Relaxed structures from a DFT study of the aqueous equilibrium [Al(OH)3(H2O)2] ⇌ [Al(OH)4]⁻ + H2O + H⁺

They can include metastable forms and fragments. Learned potentials proposed many of the starting structures.

A dissolved species (1 Al, 5 H and 4 O atoms, singlet), relaxed in B3LYP-D4 in a continuum of water:
10
pbc="F F F"
Al 0.321 0.306 -0.142
O -0.676 1.654 0.321
O 0.676 0.279 -1.842
O -0.784 -1.182 0.291
O 1.799 -0.04 0.704
H -0.916 1.758 1.252
H -0.463 -2.089 0.143
H 1.779 -0.09 1.669
H -0.005 0.571 -2.462
H -1.731 -1.168 0.066

A dissolved species (1 Al, 5 H and 4 O atoms, singlet), relaxed in B3LYP-D4 in a continuum of water:
10
pbc="F F F"
Al 0.323 0.323 0.02
O -0.643 1.687 0.499
O 0.718 0.114 -1.661
O -0.675 -1.257 0.386
O 1.665 0.235 1.119
H -1.435 1.896 -0.013
H -1.294 -1.606 -0.28
H 2.324 -0.462 1
H 0.106 0.45 -2.329
H -1.089 -1.381 1.258

A dissolved species (1 Al, 7 H and 5 O atoms, singlet), relaxed in B3LYP-D4 in a continuum of water:
13
pbc="F F F"
Al 0.087 0.047 -0.015
O 0.748 -0.117 1.616
O 1.123 -0.162 -1.432
O 0.481 2.035 0.108
O -1.617 0.475 -0.239
O -0.253 -1.963 -0.125
H 0.893 -1.015 1.941
H 1.51 0.645 -1.793
H -0.282 2.623 -0.019
H 0.916 2.331 0.926
H -2.218 -0.251 -0.451
H -0.91 -2.336 0.487
H -0.478 -2.313 -1.003

A dissolved species with 12 outer waters (1 Al, 31 H and 17 O atoms, singlet), relaxed in B3LYP-D4 in a continuum of water:
49
pbc="F F F"
Al 0.163 -0.268 0.739
O 0.362 -0.659 2.466
O 1.582 -0.307 -0.369
O 0.556 1.634 1.194
O -1.41 0.239 0.059
O -0.15 -2.153 0.313
H 0.845 -1.475 2.685
H 2.067 0.529 -0.414
H 0.116 2.409 0.741
H 0.554 1.822 2.163
H -2.001 -0.466 -0.276
H -0.311 -2.869 0.982
H -0.41 -2.476 -0.586
O 2.065 -2.987 2.791
H 2.72 -3.154 3.484
H 2.574 -2.762 1.968
O 1.11 -1.106 -2.919
H 0.717 -0.322 -3.371
H 1.305 -0.795 -1.995
O -0.831 -2.777 -2.223
H -0.679 -3.668 -2.571
H -0.11 -2.191 -2.6
O -3.123 -1.679 -1.147
H -3.67 -1.232 -1.81
H -2.398 -2.105 -1.657
O -0.043 1.13 -4.089
H -0.615 1.445 -3.343
H -0.662 0.887 -4.794
O -0.644 3.699 0.015
H -0.953 3.255 -0.808
H -0.023 4.412 -0.264
O -1.506 1.971 -1.943
H -1.471 1.286 -1.206
H -2.447 2.081 -2.147
O -0.357 -4.05 2.198
H 0.557 -3.837 2.508
H -0.304 -4.948 1.836
O 3.28 -2.226 0.478
H 2.665 -1.523 0.127
H 3.268 -2.927 -0.19
O 0.62 1.495 3.935
H -0.227 1.69 4.364
H 0.51 0.582 3.532
O 1.14 5.685 -0.739
H 0.815 6.579 -0.545
H 1.971 5.617 -0.242
O -2.732 2.168 1.47
H -2.293 1.417 0.997
H -2.193 2.931 1.2

A dissolved species with 12 outer waters (1 Al, 31 H and 17 O atoms, singlet), relaxed in B3LYP-D4 in a continuum of water:
49
pbc="F F F"
Al -0.761 0.063 -0.438
O -0.509 -0.122 1.328
O 0.669 -0.184 -1.479
O -0.401 2.036 -0.228
O -2.359 0.522 -1.098
O -1.227 -1.835 -0.689
H -0.174 -1.001 1.601
H 1.199 0.601 -1.695
H -1.166 2.68 -0.249
H 0.076 2.213 0.627
H -2.827 -0.214 -1.514
H -1.919 -2.192 -0.067
H -0.555 -2.547 -0.865
O -2.991 -0.199 2.427
H -2.058 -0.111 2.095
H -3.484 0.464 1.899
O 0.927 1.995 2.121
H 1.83 1.921 1.742
H 0.506 1.103 1.995
O -2.433 3.779 -0.176
H -3.134 3.18 0.178
H -2.284 4.442 0.516
O 3.389 1.952 0.727
H 3.965 2.694 0.97
H 2.988 2.2 -0.142
O 0.799 -2.533 2.027
H 0.309 -3.333 1.784
H 1.399 -2.359 1.258
O 0.61 -3.685 -1.419
H 1.381 -3.321 -0.939
H 0.658 -3.232 -2.293
O -4.024 1.688 0.579
H -3.453 1.206 -0.096
H -4.934 1.626 0.253
O 0.592 -1.909 -3.544
H 1.417 -1.81 -4.043
H 0.635 -1.216 -2.828
O 2.004 2.423 -1.587
H 1.099 2.584 -1.247
H 2.172 3.111 -2.248
O 4.599 -0.507 0.621
H 4.229 0.41 0.64
H 5.293 -0.486 -0.056
O 2.343 -1.897 -0.136
H 1.796 -1.223 -0.614
H 3.185 -1.444 0.108
O -3.186 -2.533 1.006
H -3.193 -1.726 1.585
H -2.998 -3.273 1.603

A dissolved species with 12 outer waters (1 Al, 29 H and 16 O atoms, singlet), relaxed in B3LYP-D4 in a continuum of water:
46
pbc="F F F"
Al 1.047 0.643 -0.97
O 0.113 2.002 -0.365
O 1.147 0.577 -2.718
O 0.061 -0.817 -0.449
O 2.669 0.488 -0.331
H 0.054 2.055 0.612
H 0.466 -1.727 -0.616
H 2.782 0.781 0.6
H 0.406 0.944 -3.22
H -0.422 -0.807 0.447
O -1.09 -3.269 2.698
H -0.791 -3.783 1.906
H -0.419 -3.436 3.377
O -0.253 4.383 -1.563
H -0.059 3.525 -1.097
H 0.179 5.067 -1.03
O 2.799 1.337 2.344
H 3.066 0.619 2.937
H 1.824 1.428 2.476
O -1.184 -0.712 1.81
H -2.123 -0.476 1.591
H -1.184 -1.623 2.206
O -2.562 1.633 -0.986
H -2.856 2.552 -1.173
H -1.603 1.731 -0.768
O 3.658 -2.012 -0.264
H 3.323 -1.07 -0.271
H 3.911 -2.185 0.655
O -3.625 0.14 0.997
H -3.3 0.751 0.281
H -4.059 0.714 1.645
O -0.318 -4.661 0.467
H -1.092 -4.911 -0.061
H 0.242 -4.12 -0.139
O -2.995 4.339 -1.584
H -2.013 4.467 -1.552
H -3.341 4.86 -0.844
O 1.284 -3.04 -1.074
H 2.185 -2.795 -0.736
H 1.311 -2.82 -2.04
O 1.445 -2.003 -3.596
H 1.318 -1.055 -3.327
H 0.716 -2.194 -4.205
O 0.067 1.621 2.432
H -0.379 2.109 3.14
H -0.403 0.753 2.356

A dissolved species with 12 outer waters (1 Al, 29 H and 16 O atoms, singlet), relaxed in B3LYP-D4 in a continuum of water:
46
pbc="F F F"
Al 0.557 0.63 1.962
O -0.436 1.869 2.705
O 0.95 1.111 0.325
O -0.498 -0.88 1.938
O 2.066 0.178 2.722
H -0.793 1.71 3.589
H -0.08 -1.757 1.666
H 2.068 -0.033 3.665
H 0.201 1.357 -0.264
H -1.406 -0.799 1.489
O -1.019 1.853 -1.511
H -0.313 2.205 -2.109
H -1.259 0.955 -1.826
O 2.555 0.614 -3.644
H 2.485 0.116 -2.788
H 2.107 0.055 -4.296
O -2.746 -0.478 0.714
H -2.797 0.512 0.79
H -3.581 -0.849 1.09
O 0.723 -3.059 1.154
H 1.67 -2.746 1.216
H 0.659 -3.867 1.684
O 0.337 -2.55 -1.59
H -0.465 -1.982 -1.67
H 0.352 -2.848 -0.656
O 3.124 -1.852 1.195
H 3.008 -1.463 0.298
H 2.833 -1.124 1.8
O 1.133 2.88 -2.88
H 1.614 2.094 -3.234
H 1.633 3.108 -2.063
O -5.06 -1.533 1.745
H -5.411 -2.252 1.195
H -4.925 -1.939 2.616
O -2.468 2.225 0.857
H -1.775 2.189 1.561
H -1.958 2.258 0.019
O 2.308 -0.65 -1.231
H 1.626 -1.343 -1.417
H 1.823 0.014 -0.673
O -1.819 -0.811 -1.825
H -2.262 -0.765 -0.94
H -2.514 -1.057 -2.454
O 2.43 3.253 -0.409
H 1.963 2.453 -0.05
H 3.363 2.998 -0.464

A dissolved species (1 Al, 4 H and 4 O atoms, charge -1, singlet), relaxed in B3LYP-D4 in a continuum of water:
9
pbc="F F F"
Al -0.001 0 0.002
O 1.139 1.344 0.17
O -1.549 0.813 0.28
O 0.307 -1.337 1.121
O 0.097 -0.822 -1.563
H 2.074 1.136 0.045
H -2.341 0.262 0.233
H 0.308 -1.121 2.063
H -0.035 -0.275 -2.349

A dissolved species (1 Al, 4 H and 4 O atoms, charge -1, singlet), relaxed in B3LYP-D4 in a continuum of water:
9
pbc="F F F"
Al 0 -0.001 0.003
O -1.741 0.218 0.228
O 0.218 -1.174 -1.305
O 0.856 1.474 -0.468
O 0.67 -0.524 1.556
H 0.641 1.845 -1.335
H 1.629 -0.632 1.602
H -2.017 0.807 0.943
H -0.256 -2.013 -1.224

A dissolved species (1 Al, 4 H and 4 O atoms, charge -1, singlet), relaxed in B3LYP-D4 in a continuum of water:
9
pbc="F F F"
Al -0.003 0.123 0.092
O 0.47 1.335 -1.109
O 1.342 -0.488 1.067
O -0.754 -1.3 -0.653
O -1.08 1.048 1.144
H -1.454 0.58 1.902
H 1.05 1.037 -1.822
H 1.866 -1.208 0.691
H -1.438 -1.128 -1.314

A dissolved species (1 Al, 4 H and 4 O atoms, charge -1, singlet), relaxed in B3LYP-D4 in a continuum of water:
9
pbc="F F F"
Al 0.173 0.061 -0.114
O -0.356 0.782 1.416
O 1.848 -0.46 0.105
O 0.293 1.202 -1.458
O -0.934 -1.229 -0.617
H -1.306 0.925 1.523
H 2.043 -0.991 0.888
H -0.534 1.55 -1.816
H -1.227 -1.84 0.073

A dissolved species with 12 outer waters (1 Al, 28 H and 16 O atoms, charge -1, singlet), relaxed in B3LYP-D4 in a continuum of water:
45
pbc="F F F"
Al 0.593 0.472 -0.026
O -0.036 1.54 1.25
O 2.208 -0.051 0.423
O 0.779 1.338 -1.554
O -0.534 -0.889 -0.253
H -0.928 1.902 1.066
H 2.29 -0.64 1.198
H -0.048 1.708 -1.917
H -0.34 -1.713 0.237
O -2.657 2.297 0.38
H -2.913 1.368 0.576
H -2.442 2.276 -0.579
O 4.45 0.572 -0.896
H 3.624 0.343 -0.386
H 4.974 1.109 -0.284
O -0.247 -1.286 -4.645
H -0.479 -0.775 -5.435
H 0.568 -0.847 -4.284
O -1.911 1.975 -2.304
H -2.322 2.428 -3.055
H -2.026 1.001 -2.473
O 0.14 0.154 3.601
H 0.875 -0.463 3.397
H 0.049 0.697 2.775
O -0.126 -3.027 1.587
H -0.298 -3.978 1.514
H -0.831 -2.661 2.186
O 1.697 3.406 2.145
H 1.926 3.109 3.038
H 1.054 2.724 1.813
O 1.908 -0.142 -3.45
H 1.505 0.448 -2.745
H 2.46 0.442 -3.99
O -1.899 -1.667 3.141
H -1.219 -0.991 3.385
H -2.397 -1.245 2.405
O -2.948 -0.437 0.857
H -2.078 -0.609 0.396
H -3.613 -0.92 0.344
O -1.99 -0.722 -2.545
H -1.406 -0.946 -3.306
H -1.435 -0.879 -1.739
O 2.023 -1.752 2.676
H 1.341 -2.374 2.321
H 2.664 -2.296 3.157

A dissolved species with 12 outer waters (1 Al, 28 H and 16 O atoms, charge -1, singlet), relaxed in B3LYP-D4 in a continuum of water:
45
pbc="F F F"
Al -0.125 -0.615 0.217
O -1.392 -0.589 1.472
O 1.043 0.692 0.504
O -0.813 -0.406 -1.391
O 0.724 -2.153 0.328
H -1.979 0.198 1.422
H 1.613 0.561 1.291
H -1.367 0.383 -1.552
H 0.222 -2.952 0.59
O 2.214 0.987 -3.866
H 3.136 0.722 -4.001
H 1.719 0.134 -3.719
O -2.38 1.941 -1.653
H -1.71 2.67 -1.668
H -2.981 2.115 -2.392
O -0.382 3.781 -1.415
H -0.3 4.609 -1.911
H 0.482 3.292 -1.539
O -2.785 -2.804 1.953
H -2.956 -2.822 2.906
H -2.294 -1.947 1.79
O 0.79 -1.251 -3.37
H 0.156 -0.916 -2.676
H 1.397 -1.836 -2.859
O -2.808 1.825 1.138
H -2.852 1.836 0.157
H -1.958 2.296 1.316
O 1.865 2.342 -1.472
H 1.619 1.68 -0.773
H 2.006 1.831 -2.303
O 2.351 0.203 2.961
H 1.498 -0.134 3.337
H 2.92 -0.578 2.896
O -0.132 -0.575 3.851
H -0.638 -0.591 2.991
H -0.172 -1.484 4.183
O 2.35 -2.82 -1.667
H 1.775 -2.575 -0.883
H 3.216 -2.431 -1.478
O -0.765 -4.432 1.102
H -0.347 -4.859 1.865
H -1.525 -3.92 1.478
O -0.29 2.975 1.313
H -0.345 3.468 0.47
H 0.199 2.15 1.06

A dissolved species with 12 outer waters (1 Al, 28 H and 16 O atoms, charge -1, singlet), relaxed in B3LYP-D4 in a continuum of water:
45
pbc="F F F"
Al 0.397 -0.411 -0.894
O -0.638 -0.111 0.532
O 2.072 -0.491 -0.361
O 0.301 0.885 -2.082
O -0.144 -1.912 -1.681
H -1.505 0.297 0.334
H 2.238 -0.956 0.485
H -0.59 1.036 -2.458
H -0.213 -2.705 -1.106
O -2.443 -1.602 -3.032
H -1.612 -1.757 -2.501
H -3.153 -2.011 -2.515
O -2.783 1.63 -0.143
H -2.212 2.372 0.193
H -3.654 1.763 0.259
O 2.415 -1.594 2.255
H 2.498 -0.698 2.65
H 1.465 -1.827 2.35
O -0.322 -2.204 2.148
H -0.567 -1.404 1.6
H -0.924 -2.211 2.907
O 2.559 1.095 3.082
H 2.831 1.417 3.954
H 1.588 1.29 3.008
O -0.312 -4.068 0.131
H -1.167 -4.521 0.076
H -0.381 -3.488 0.928
O -2.438 1.17 -2.869
H -2.525 0.191 -2.944
H -2.648 1.364 -1.928
O -0.066 1.501 2.579
H -0.665 1.232 3.292
H -0.237 0.857 1.83
O -1.028 3.479 0.824
H -0.276 3.444 0.177
H -0.716 2.91 1.561
O 1.066 3.211 -0.925
H 0.767 2.39 -1.402
H 1.818 2.881 -0.38
O 3.129 1.886 0.418
H 2.771 1.024 0.072
H 3.044 1.782 1.388
O 1.128 -2.511 -3.992
H 0.662 -2.295 -3.141
H 0.471 -2.331 -4.68
